Relaxed crystal structures

AgCd2AlO4 (I-42m), relaxed in r2SCAN:
{"group": "I-42m", "cell": {"a": 5.111, "c": 8.782}, "sites": [["Ag", "2a", 0, 0, 0], ["Cd", "4d", 0, 0.5, 0.25], ["Al", "2b", 0, 0, 0.5], ["O", "8i", 0.2011, 0.2011, 0.3855]]}

Ag2InAlO4 (P-3m1), relaxed in r2SCAN:
{"group": "P-3m1", "cell": {"a": 3.073, "c": 12.557}, "sites": [["Ag", "2d", "1/3", "2/3", 0.2603], ["In", "1a", 0, 0, 0], ["Al", "1b", 0, 0, 0.5], ["O", "2d", "1/3", "2/3", 0.0938], ["O", "2d", "1/3", "2/3", 0.4278]]}

AgZn2AlO4 (I-42m), relaxed in r2SCAN:
{"group": "I-42m", "cell": {"a": 4.817, "c": 8.367}, "sites": [["Ag", "2a", 0, 0, 0], ["Zn", "4d", 0, 0.5, 0.25], ["Al", "2b", 0, 0, 0.5], ["O", "8i", 0.2025, 0.2025, 0.3681]]}

CsAlO2 (Fd-3m), no spin, relaxed in r2SCAN:
{"group": "Fd-3m", "origin": 2, "cell": {"a": 8.133}, "sites": [["Cs", "8a", 0.125, 0.125, 0.125], ["Al", "8b", 0.375, 0.375, 0.375], ["O", "16d", 0.5, 0.5, 0.5]]}
